Relaxed crystal structures

Na2CoCl4 (Pnma), relaxed in r2SCAN+U:
{"group": "Pnma", "cell": {"a": 13.681, "b": 8.031, "c": 6.403}, "sites": [["Na", "4a", 0, 0, 0], ["Na", "4c", 0.2693, 0.25, -0.0085], ["Co", "4c", 0.0911, 0.25, 0.4104], ["Cl", "4c", 0.0912, 0.25, 0.7647], ["Cl", "4c", 0.437, 0.25, 0.232], ["Cl", "8d", 0.1658, 0.0247, 0.2599]]}

CoBrCl (Pmn21), relaxed in r2SCAN+U:
{"group": "Pmn2_1", "cell": {"a": 3.741, "b": 6.195, "c": 5.799}, "sites": [["Co", "2a", 0, 0.265, 0], ["Cl", "2a", 0, 0.5803, 0.2837], ["Br", "2a", 0, 0.9085, 0.7364]]}

CoICl (Cc), relaxed in r2SCAN:
{"group": "Cc", "cell": {"a": 8.45, "b": 8.868, "c": 7.019, "beta": 131.13}, "sites": [["Co", "4a", 0, 0.8645, 0], ["I", "4a", 0.8749, 0.8861, 0.2504], ["Cl", "4a", 0.3528, 0.8434, 0.2513]]}

Co2ICl3 (C2), relaxed in r2SCAN:
{"group": "C2", "cell": {"a": 12.305, "b": 5.739, "c": 6.053, "beta": 123.69}, "sites": [["Co", "4c", 0.8716, 0, 0.13], ["I", "2a", 0, 0.2548, 0], ["Cl", "2b", 0, 0.7846, 0.5], ["Cl", "4c", 0.7557, 0.2533, 0.2087]]}

Co4OCl6 (F-43m), relaxed in r2SCAN+U:
{"group": "F-43m", "cell": {"a": 10.083}, "sites": [["O", "4a", 0, 0, 0], ["Co", "16e", 0.1153, 0.1153, 0.1153], ["Cl", "24g", 0.9923, 0.25, 0.25]]}

CoICl (Pna21), relaxed in r2SCAN:
{"group": "Pna2_1", "cell": {"a": 6.575, "b": 8.827, "c": 6.821}, "sites": [["Co", "4a", 0.0793, 0.1366, 0.375], ["I", "4a", 0.0769, 0.1145, -0.0037], ["Cl", "4a", 0.0954, 0.6582, 0.9801]]}

CoBrCl (Cc), relaxed in r2SCAN:
{"group": "Cc", "cell": {"a": 8.039, "b": 8.094, "c": 6.614, "beta": 128.78}, "sites": [["Co", "4a", 0, 0.8699, 0], ["Br", "4a", 0.8782, 0.8805, 0.2508], ["Cl", "4a", 0.3592, 0.859, 0.2492]]}
